Relaxed surfaces of Ta7LuCu6O22 (C2)

Miller indices refer to the conventional cell with roughly a = 6.5 Å, b = 10.5 Å, c = 13.4 Å, beta = 109.2°. A slab's termination, or an adsorbate's site, needn't be the most stable one. Unless it was free, the lattice is the bulk crystal's, which may come from another functional.

A (20-1) slab (24 Cu, 4 Lu, 88 O and 28 Ta atoms), relaxed in r2SCAN+U with the first 62 atoms held:
144
Lattice="10.5211 0 0 -5.2605 12.7651 0 0 0 29.013" pbc="T T F"
O 3.438 8.163 12.1
Ta -3.586 10.104 12.111
Ta 3.607 10.068 12.121
O -1.668 10.204 12.083
Ta 0.272 10.167 12.089
O -3.89 12.107 12.133
O 0.465 8.271 12.195
O 3.856 12.155 12.216
O 7.3 3.608 12.459
O -0.124 3.87 12.458
O 6.943 8.22 12.525
Cu 4.623 6.896 12.724
Ta 0.002 0.599 12.89
Cu 5.502 0.599 12.89
Cu -0.638 7.067 13.057
O 1.683 5.743 13.255
O 5.137 10.093 13.323
O 2.039 10.355 13.321
O 9.117 1.808 13.564
O 1.37 1.857 13.647
O 5.725 5.692 13.585
O 3.592 3.76 13.697
Ta 5.532 3.797 13.692
Ta 1.675 3.859 13.669
Ta 8.868 3.895 13.66
O -1.823 5.8 13.681
O -0.142 10.391 14.085
O -3.182 10.486 14.12
O 5.46 1.835 14.329
Cu 7.84 0.716 14.399
Cu 1.647 7.131 14.506
Lu 7.124 7.131 14.506
Cu 2.58 0.782 14.614
O -5.061 12.428 14.684
O 7.339 3.777 14.893
O -0.142 3.872 14.928
O -1.823 8.463 15.332
Ta 1.675 10.403 15.344
O 3.592 10.503 15.316
Ta 5.532 10.466 15.321
O 5.725 8.571 15.428
Ta -1.653 10.368 15.353
O 1.37 12.406 15.366
O -1.404 12.454 15.449
O 2.039 3.908 15.692
O 5.137 4.17 15.69
O 1.683 8.52 15.758
Cu -0.638 7.195 15.956
Cu 0.241 0.899 16.123
Ta 5.262 0.899 16.123
Cu 4.623 7.367 16.289
O 6.943 6.042 16.488
O -0.124 10.393 16.555
O -3.221 10.655 16.554
O 3.856 2.108 16.797
O 0.465 5.991 16.818
O 6.631 2.156 16.88
O -1.668 4.059 16.93
Ta 0.272 4.096 16.924
Ta 3.607 4.194 16.892
Ta 6.935 4.159 16.902
O 3.438 6.1 16.913
O 0.196 9.809 7.687
O -3.205 9.971 7.707
O 3.557 10.031 8.466
O 5.522 11.907 8.536
Cu -3.166 12.352 8.574
Cu 0.206 7.282 8.731
Ta -1.525 9.748 8.666
O -1.609 7.913 8.763
O -1.32 12.02 8.782
O 5.504 8.115 8.893
Ta 1.752 9.938 8.914
Ta 5.702 9.933 8.892
O 1.401 11.946 8.923
O 1.757 3.305 9.29
O 5.212 3.64 9.288
O 1.825 8.047 9.382
Cu 4.6 6.729 9.616
Ta 5.317 0.115 9.799
Cu 0.059 0.434 9.779
Cu -1.64 6.28 9.932
O 8.901 3.359 10.077
O -3.137 9.967 10.136
O -0.154 9.975 10.138
O 3.878 1.536 10.225
O 6.69 1.566 10.16
Ta 3.469 3.527 10.244
O 7.153 5.368 10.228
O 3.425 5.46 10.304
O 0.261 5.479 10.389
Ta 0.217 3.577 10.494
Ta 6.728 3.573 10.472
O 5.117 10.091 10.86
O 2.115 10.289 10.886
Cu 2.495 0.426 10.972
Cu 8.045 0.501 11.038
Lu 1.888 6.8 11.142
Cu 6.758 6.944 11.145
O 0.157 1.619 11.224
O 0.197 12.15 11.552
O 2.123 3.539 11.703
O 5.084 3.543 11.72
O 2.151 10.711 17.364
O 5.073 10.715 17.364
O 0.166 2.103 17.516
Cu 6.971 7.502 17.608
Lu 1.892 7.484 17.742
Cu 2.712 0.972 17.826
O 0.148 12.649 17.859
Cu 7.783 1.018 17.962
O 2.083 3.971 18.157
O 5.096 4.205 18.225
Ta -3.789 10.722 18.514
Ta 0.207 10.693 18.497
O 0.374 8.801 18.654
O 3.389 8.785 18.837
Ta 3.448 10.713 18.8
O -3.823 12.688 18.841
O -0.21 4.339 18.921
O 7.346 4.282 18.933
O -3.448 8.813 18.917
O -1.662 10.838 18.929
O 3.853 12.733 18.907
Ta 0.075 1.359 19.231
Cu 5.279 1.088 19.259
O 1.683 6.242 19.594
Cu 4.384 7.418 19.563
Cu -0.486 7.456 19.563
O 1.734 10.99 19.746
O 5.282 10.616 19.775
O 1.33 2.345 20.14
Ta 5.641 4.226 20.125
Ta 1.711 4.451 20.063
O 9.177 2.293 20.289
Cu 7.349 1.781 20.388
Ta -1.503 4.346 20.39
O 5.559 6.239 20.388
O -1.694 6.333 20.38
O 5.523 2.371 20.549
O 3.578 4.327 20.509
Lu 7.163 7.491 20.502
O 7.274 4.342 21.338
O 0.15 4.493 21.355

A (10-2) slab (24 Cu, 4 Lu, 88 O and 28 Ta atoms), relaxed in r2SCAN+U with the first 48 atoms held:
144
Lattice="10.5211 0 0 0 15.3252 0 0 0 26.2816" pbc="T T F"
O 3.592 13.634 11.727
Ta 5.532 13.667 11.746
Lu 1.863 2.222 11.795
Cu 6.907 2.222 11.795
Ta 1.675 6.039 11.821
Ta 8.868 6.005 11.806
Ta 5.532 6.102 11.843
Cu 0.241 9.884 11.795
Ta 5.262 9.884 11.795
Ta 1.675 13.729 11.768
Ta 8.868 13.763 11.783
O 3.592 6.134 11.862
O 1.683 0.124 12.64
O 5.46 8.024 12.591
O 7.339 12.891 12.664
O 10.397 5.264 12.752
O 10.379 12.942 12.75
O 7.3 5.468 12.917
O 5.725 15.201 12.863
Cu 4.623 1.353 12.958
Cu 2.58 9.02 13.037
O 8.698 15.225 13.005
O 1.37 7.576 13.105
O 3.856 10.394 13.082
O 9.117 7.561 13.2
Cu 7.84 8.935 13.245
O 6.631 10.379 13.177
Cu 9.883 1.276 13.324
O 3.438 2.73 13.276
O 0.465 2.753 13.419
O 2.039 12.487 13.365
O 5.118 5.012 13.531
O 5.137 12.691 13.53
O 6.943 2.505 13.642
O 2.079 5.064 13.618
O 0.199 9.931 13.69
O 8.853 11.82 14.42
Ta 0.272 11.853 14.438
Cu 1.647 0.408 14.487
Lu 7.124 0.408 14.487
Ta 3.607 4.192 14.498
Ta 6.935 4.225 14.513
Ta 0.272 4.288 14.536
Ta 0.002 8.07 14.487
Cu 5.502 8.07 14.487
Ta 3.607 11.949 14.476
Ta 6.935 11.916 14.461
O 8.853 4.32 14.555
O 8.786 3.439 7.729
Cu 9.835 4.939 7.712
O 9.426 11.101 7.73
Cu 8.034 12.338 7.713
O 2.023 0.451 7.918
O 0.2 6.52 7.905
O 5.25 0.721 8.042
O 5.253 8.396 8.093
O 6.788 13.65 8.08
O 2.069 8.549 8.206
O 6.946 5.944 8.378
O 0.309 13.38 8.418
O 8.888 0.165 8.622
Cu 9.942 2.433 8.726
O 8.725 8.115 8.902
Ta 6.94 0.041 9.003
Ta 3.631 0.399 9.036
Ta 0.429 15.245 8.992
Ta 6.909 7.624 9.099
Ta 0.38 7.837 9.115
Ta 3.69 8.108 9.131
Lu 7.332 3.958 9.168
Ta 10.319 11.696 9.211
Cu 6.063 12.314 9.265
O 0.242 9.811 9.842
O 6.962 1.815 9.905
Cu 0.104 4.3 9.936
O 0.509 1.583 10.01
O 2.166 14.702 10.037
O 5.046 14.691 10.034
O 5 6.988 10.068
O 2.082 7.109 10.11
O 3.44 1.84 10.167
Cu 7.788 10.659 10.279
O 6.488 9.321 10.387
O 3.789 9.462 10.432
O 8.971 12.127 10.469
O 8.737 4.535 10.647
O 1.326 12.177 10.553
Cu 4.711 3.086 10.669
Cu 2.473 10.755 10.675
O 7.335 14.405 10.692
O 5.814 4.544 10.783
O 10.339 6.92 10.809
O 10.37 14.478 10.782
O 7.323 6.903 10.926
O 1.682 4.3 11.032
O 5.443 11.733 11.002
O 6.943 13.654 15.249
O 0.182 6.222 15.28
O 2.063 11.051 15.356
O 5.109 3.477 15.499
O 5.079 11.034 15.473
O 0.554 13.411 15.499
O 2.075 3.549 15.59
Cu 7.733 7.199 15.607
O 3.477 13.419 15.634
Cu 9.972 14.868 15.612
O 6.586 5.777 15.728
O 3.711 5.828 15.813
O 9.05 8.492 15.85
O 1.227 8.634 15.895
Cu 2.528 7.295 16.003
O 8.701 0.789 16.115
O 7.427 3.253 16.245
O 10.306 3.263 16.248
O 7.343 10.846 16.171
O 10.26 10.966 16.214
O 5.77 1.046 16.272
Cu 5.364 13.655 16.346
O 1.702 0.814 16.377
O 5.502 8.144 16.439
Cu 0.802 5.641 17.017
Ta 5.059 6.258 17.071
Lu 2.072 13.997 17.114
Ta 8.892 2.23 17.246
Ta 8.95 9.847 17.151
Ta 5.64 10.117 17.167
Ta 1.649 10.331 17.182
Ta 1.679 2.588 17.279
Ta 5.689 2.71 17.289
O 3.465 9.84 17.38
Cu 4.681 0.196 17.556
O 3.627 2.465 17.66
O 5.569 4.575 17.864
O 1.686 12.01 17.904
O 7.33 9.406 18.076
O 10.51 1.908 18.239
O 1.527 4.304 18.201
O 10.513 9.559 18.188
O 7.284 2.179 18.363
O 5.46 11.434 18.377
Cu 2.774 5.617 18.568
O 4.165 6.853 18.552
Cu 4.574 13.016 18.57
O 3.526 14.516 18.553

A (20-1) slab (24 Cu, 4 Lu, 88 O and 28 Ta atoms), relaxed in r2SCAN+U with the first 72 atoms held:
144
Lattice="10.5211 0 0 -5.2605 12.7651 0 0 0 30.1118" pbc="T T F"
O 2.039 3.309 11.93
O 5.137 3.571 11.929
O 1.683 7.921 11.997
Cu -0.638 6.596 12.195
Cu 0.241 0.3 12.362
Ta 5.262 0.3 12.362
Cu 4.623 6.768 12.528
O 6.943 5.443 12.727
O -0.124 9.793 12.794
O -3.221 10.056 12.793
O 3.856 1.509 13.036
O 6.631 1.557 13.119
Ta 3.607 3.595 13.131
Ta 6.935 3.56 13.141
O 0.465 5.392 13.057
Ta 0.272 3.497 13.163
O 8.853 3.46 13.169
O 3.438 5.501 13.152
O 5.118 10.092 13.557
O 2.079 10.187 13.591
O 0.199 1.535 13.8
Cu 2.58 0.416 13.871
Lu 1.863 6.832 13.978
Cu 6.907 6.832 13.978
Cu 7.84 0.482 14.085
O 0.199 12.128 14.156
O 2.079 3.477 14.365
O 5.118 3.572 14.399
O 3.438 8.163 14.804
Ta -3.586 10.104 14.815
Ta 3.607 10.068 14.825
O -1.668 10.204 14.787
Ta 0.272 10.167 14.793
O -3.89 12.107 14.837
O 0.465 8.271 14.899
O 3.856 12.155 14.92
O 7.3 3.608 15.163
O -0.124 3.87 15.162
O 6.943 8.22 15.229
Cu 4.623 6.896 15.428
Ta 0.002 0.599 15.594
Cu 5.502 0.599 15.594
Cu -0.638 7.067 15.761
O 1.683 5.743 15.959
O 5.137 10.093 16.027
O 2.039 10.355 16.025
O 9.117 1.808 16.268
O 5.725 5.692 16.289
O 1.37 1.857 16.351
O 3.592 3.76 16.401
Ta 5.532 3.797 16.396
Ta 1.675 3.859 16.373
Ta 8.868 3.895 16.364
O -1.823 5.8 16.385
O -0.142 10.391 16.789
O -3.182 10.486 16.824
O 5.46 1.835 17.033
Cu 7.84 0.716 17.103
Cu 1.647 7.131 17.211
Lu 7.124 7.131 17.211
Cu 2.58 0.782 17.318
O -5.061 12.428 17.388
O 7.339 3.777 17.597
O -0.142 3.872 17.632
O -1.823 8.463 18.036
Ta 1.675 10.403 18.048
O 3.592 10.503 18.02
Ta 5.532 10.466 18.026
O 5.725 8.571 18.132
Ta -1.653 10.368 18.057
O 1.37 12.406 18.07
O -1.404 12.454 18.153
O 4.854 12.483 7.885
Cu 2.916 12.132 8.011
O -0.1 2.667 8.839
O 7.008 2.874 8.753
Cu 6.306 0.23 9.178
Ta -0.071 0.553 9.43
O 3.556 3.212 9.642
O -1.975 5.131 9.633
O 1.594 5.108 9.563
O 1.738 1.267 9.681
Ta 8.62 3.194 9.743
Cu -0.21 5.667 9.655
O 5.682 5.117 9.835
Ta 1.588 3.271 10.018
Ta 5.461 3.29 10
O 8.839 1.202 10.211
O 0.095 9.695 10.377
O -3.281 9.919 10.406
Cu 2.85 12.029 10.402
O 5.407 1.286 10.633
Cu 2.797 0.146 10.686
Cu 1.778 6.559 10.741
Lu 7.095 6.389 10.82
O 5.441 11.921 10.855
O -0.158 3.297 11.162
O 7.356 3.299 11.16
O 3.563 9.994 11.231
O -1.821 7.827 11.435
Ta -1.553 9.759 11.39
O 5.622 8.017 11.471
Ta 5.673 9.911 11.602
O -1.357 11.78 11.627
Ta 1.627 9.825 11.659
O 1.368 11.808 11.683
O 2.091 4.084 18.346
O 5.091 4.216 18.353
O 1.648 8.483 18.431
Cu 0.295 0.852 18.81
Ta 5.301 0.876 19.035
Cu -0.899 7.162 19.029
O 7.122 6.012 19.095
Cu 4.702 7.354 19.073
O -0.151 10.322 19.276
O -3.237 10.637 19.266
O 6.626 2.163 19.544
O 3.85 2.176 19.644
Ta 0.462 4.03 19.588
Ta 6.999 4.065 19.555
Ta 3.781 4.245 19.808
O 0.295 5.991 19.844
O 3.504 6.175 19.796
O 0.522 2.183 20.009
O 8.859 3.99 19.959
O 2.155 10.595 20.012
O 5.024 10.732 20.009
Lu 1.78 7.488 20.345
Cu 2.373 1.251 20.393
Cu 7.252 7.36 20.352
O 0.177 12.584 20.529
O 2.061 4.16 20.77
O 5.453 4.308 20.796
Ta 0.209 10.621 21.233
Ta -3.755 10.787 21.228
O -3.607 12.598 21.279
O 0.457 8.791 21.363
Cu 5.2 8.141 21.461
O -3.568 8.774 21.461
Ta 3.454 10.441 21.482
O 3.352 8.581 21.584
O -1.633 10.717 21.638
O 5.131 10.767 22.41
O 1.882 10.972 22.409

A (10-1) slab (24 Cu, 4 Lu, 88 O and 28 Ta atoms), relaxed in r2SCAN+U with the first 60 atoms held:
144
Lattice="10.5211 0 0 0 12.8778 0 0 0 28.0573" pbc="T T F"
O 3.856 0.48 11.781
O 6.631 0.506 11.873
O 8.698 6.999 11.958
O 5.725 7.08 12.077
Cu 9.883 5.615 12.244
O 5.46 11 12.326
Cu 2.58 12.091 12.314
O 8.853 2.335 12.399
Ta 0.272 2.372 12.403
Ta 6.935 2.439 12.397
Ta 3.607 2.476 12.397
O 1.683 6.947 12.384
O 0.199 0.314 12.527
O 6.943 4.366 12.469
Ta 8.868 8.838 12.456
Ta 1.675 8.874 12.456
Ta 5.532 8.941 12.45
O 3.592 8.978 12.454
Cu 7.84 12.101 12.539
Cu 4.623 5.698 12.609
O 0.465 4.234 12.776
O 3.438 4.315 12.895
O 1.37 10.808 12.98
O 9.117 10.833 13.072
O 2.079 2.051 13.561
O 5.118 2.135 13.618
O 10.397 8.56 13.626
O 7.3 8.814 13.691
Lu 1.863 5.396 14.029
Cu 6.907 5.396 14.029
Ta 0.002 11.835 14.029
Cu 5.502 11.835 14.029
O 7.3 1.978 14.367
O 10.397 2.232 14.431
O 5.118 8.657 14.439
O 2.079 8.74 14.496
O 9.117 12.836 14.985
O 1.37 12.862 15.077
O 3.438 6.477 15.162
O 0.465 6.558 15.282
Cu 4.623 5.094 15.448
O 0.199 10.478 15.53
Cu 7.84 11.569 15.519
O 3.592 1.814 15.603
Ta 1.675 1.917 15.601
Ta 5.532 1.851 15.607
Ta 8.868 1.954 15.601
O 6.943 6.426 15.588
O 1.683 3.844 15.673
Ta 3.607 8.316 15.661
Ta 0.272 8.419 15.655
Ta 6.935 8.353 15.661
O 8.853 8.457 15.658
Cu 2.58 11.579 15.743
O 5.46 12.67 15.731
Cu 9.883 5.176 15.813
O 5.725 3.712 15.98
O 8.698 3.793 16.099
O 6.631 10.286 16.184
O 3.856 10.312 16.277
O 6.938 3.038 7.901
O 8.824 0.976 8.147
O 5.328 9.503 8.088
O 10.481 2.98 8.211
O 1.94 9.833 8.174
O 1.651 1.044 8.351
O 3.582 3.037 8.699
Ta 8.559 3.029 8.89
O 0.341 7.649 8.914
O 8.804 9.59 8.87
Cu 7.662 12.594 8.86
Ta 10.467 0.607 8.991
Cu 2.785 12.626 9.043
O 3.365 7.524 9.082
Ta 3.657 9.349 9.086
Ta 5.458 2.873 9.232
Ta 1.711 3.113 9.219
Cu 10.029 6.073 9.304
O 6.998 7.45 9.278
Ta 6.911 9.282 9.298
Ta 0.348 9.397 9.253
O 0.056 11.631 9.286
O 5.369 0.934 9.433
Cu 4.458 6.105 9.355
O 8.715 4.77 9.505
O 1.536 4.858 9.506
O 5.664 4.745 9.617
O 3.877 11.349 9.801
O 6.637 11.362 9.755
O 7.394 2.584 10.321
O 10.294 1.928 10.374
Cu 2.171 6.463 10.506
O 5.117 9.143 10.48
O 2.019 9.37 10.535
Lu 7.134 5.935 10.75
Ta 5.275 12.317 10.753
O 2.015 2.582 11.084
Cu 0.172 11.922 11.13
O 5.103 2.797 11.2
O 10.3 9.289 11.2
O 7.379 9.301 11.276
O 7.365 1.544 16.8
O 5.11 7.996 16.834
O 10.365 1.656 16.873
O 2.027 8.243 16.928
Cu 1.762 4.928 17.174
Lu 7.139 4.916 17.169
Cu 0.321 11.339 17.177
Ta 5.311 11.264 17.329
O 2.086 1.602 17.589
O 5.079 1.74 17.626
O 7.394 8.094 17.667
O 10.29 8.159 17.676
O 5.568 5.949 18.276
O 3.869 12.3 18.333
O 6.643 12.342 18.293
O 8.593 5.815 18.595
O 5.447 9.847 18.617
Ta 0.451 1.274 18.761
Ta 6.977 1.498 18.763
O 1.841 5.87 18.764
Ta 1.462 7.905 18.84
Ta 5.435 7.862 18.795
Cu 2.596 11.003 18.844
O 0.333 12.29 18.772
O 6.986 3.394 18.896
Cu 4.607 4.557 18.946
Ta 3.778 1.294 19.017
Cu 9.605 4.368 19.073
Ta 8.729 7.786 19.07
Cu 7.695 10.977 19.084
O 8.819 1.258 19.151
O 3.628 7.8 19.289
O 1.54 9.626 19.492
Cu 10.11 10.733 19.52
O 0.299 3.086 19.607
O 3.51 3.232 19.555
O 8.695 9.539 19.774
O 2.049 1.066 19.944
O 5.419 1.195 20.013
Cu 6.943 5.257 19.965
O 10.489 7.397 19.978
Lu 1.872 4.316 20.068
O 6.912 7.471 20.062

A (11-2) slab (18 Cu, 3 Lu, 66 O and 21 Ta atoms), relaxed in r2SCAN+U with the first 42 atoms held:
108
Lattice="6.1817 0 0 1.6853 14.6507 0 0 0 29.303" pbc="T T F"
Ta 6.536 6.391 11.943
O 4.596 6.708 11.856
Ta 4.251 13.804 11.923
O 2.286 6.208 12.088
O 6.198 13.543 12.096
O 3.814 4.05 12.414
Cu 3.268 2.337 12.832
Cu 5.973 2.26 12.826
O 1.6 10.879 12.777
O 2.524 0.67 13.088
O 6.899 8.129 13.07
O 3.589 12.688 13.403
Ta 7.605 12.835 13.409
Ta 3.686 5.617 13.496
O 5.844 5.616 13.646
Ta 2.325 9.155 13.576
Cu 5.429 9.115 13.692
O 3.386 7.535 14.195
O 3.946 10.171 14.183
O 5.956 12.295 14.277
O 7.806 14.502 14.316
O 2.034 5.143 14.397
O 0.544 2.787 14.454
Cu 4.79 0.989 14.903
Lu 1.681 0.942 15.125
Ta 6.593 4.546 15.234
O 4.388 4.693 15.187
Ta 4.314 11.891 15.187
O 2.151 12.038 15.178
O 1.54 9.448 15.362
O 3.517 2.038 15.726
Cu 4.234 7.844 15.864
Cu 7.019 7.795 15.904
O 4.196 13.654 15.959
O 5.685 11.012 16.442
O 6.443 6.107 16.516
O 1.825 3.96 16.65
Ta 3.765 3.643 16.737
Ta 1.479 11.056 16.717
O 5.696 3.46 16.882
O 3.427 10.795 16.889
O 1.042 1.303 17.208
O 2.215 1.587 7.204
O 6.231 7.332 7.208
Cu 6.096 5.577 7.709
O 4.666 13.244 7.733
Cu 1.005 2.814 7.789
O 3.453 10.853 8.2
Ta 2.672 0.331 8.417
O 5.95 3.936 8.526
O 6.174 10.214 8.499
O 4.556 0.768 8.607
Ta 6.509 8.294 8.702
Cu 1.923 11.715 8.705
O 2.26 8.229 8.805
Ta 4.937 11.667 8.814
O 0.849 0.138 9.216
Cu 1.568 4.638 9.337
O 6.736 12.715 9.546
O 4.733 7.976 9.556
O 3.284 5.447 9.705
Ta 5.422 0.022 10.19
Lu 4.744 3.819 10.294
Ta 3.143 7.28 10.315
O 3.093 0.206 10.406
O 7.022 7.354 10.386
O 4.363 12.063 10.612
Cu 7.285 11.453 10.999
O 5.394 1.718 11.099
O 6.412 4.688 11.137
Cu 3.588 10.444 11.108
O 2.303 13.753 11.626
O 2.963 8.802 11.726
O 4.968 8.146 17.606
Cu 2.127 14.24 17.585
Cu 4.767 14.206 17.679
O 4.102 5.426 17.887
O 7.544 12.586 17.899
Ta 0.969 2.869 18.245
O 6.969 9.932 18.162
Ta 4.856 10.088 18.162
Ta 5.797 6.386 18.32
O 3.087 2.85 18.394
Cu 2.613 6.42 18.508
O 6.709 4.743 19.012
O 1.093 7.435 19.041
O 4.878 11.738 19.128
O 3.255 9.479 19.229
O 3.736 0.053 19.38
O 5.535 2.287 19.398
Cu 3.536 12.927 19.704
Lu 6.628 12.834 19.804
O 1.686 1.842 19.948
Ta 1.465 9.354 20.027
Ta 3.766 1.916 20.138
O 5.601 9.333 20.069
O 4.874 6.693 20.181
Cu 1.86 4.563 20.361
O 1.36 11.075 20.642
O 2.171 13.9 20.567
Cu 4.187 5.104 20.78
O 3.322 3.547 21.089
Ta 4.282 8.299 21.058
Ta 0.405 1.026 21.189
O 2.363 8.391 21.4
O 4.711 1.208 21.639
O 1.338 1.133 22.636
O 4.996 8.295 22.62
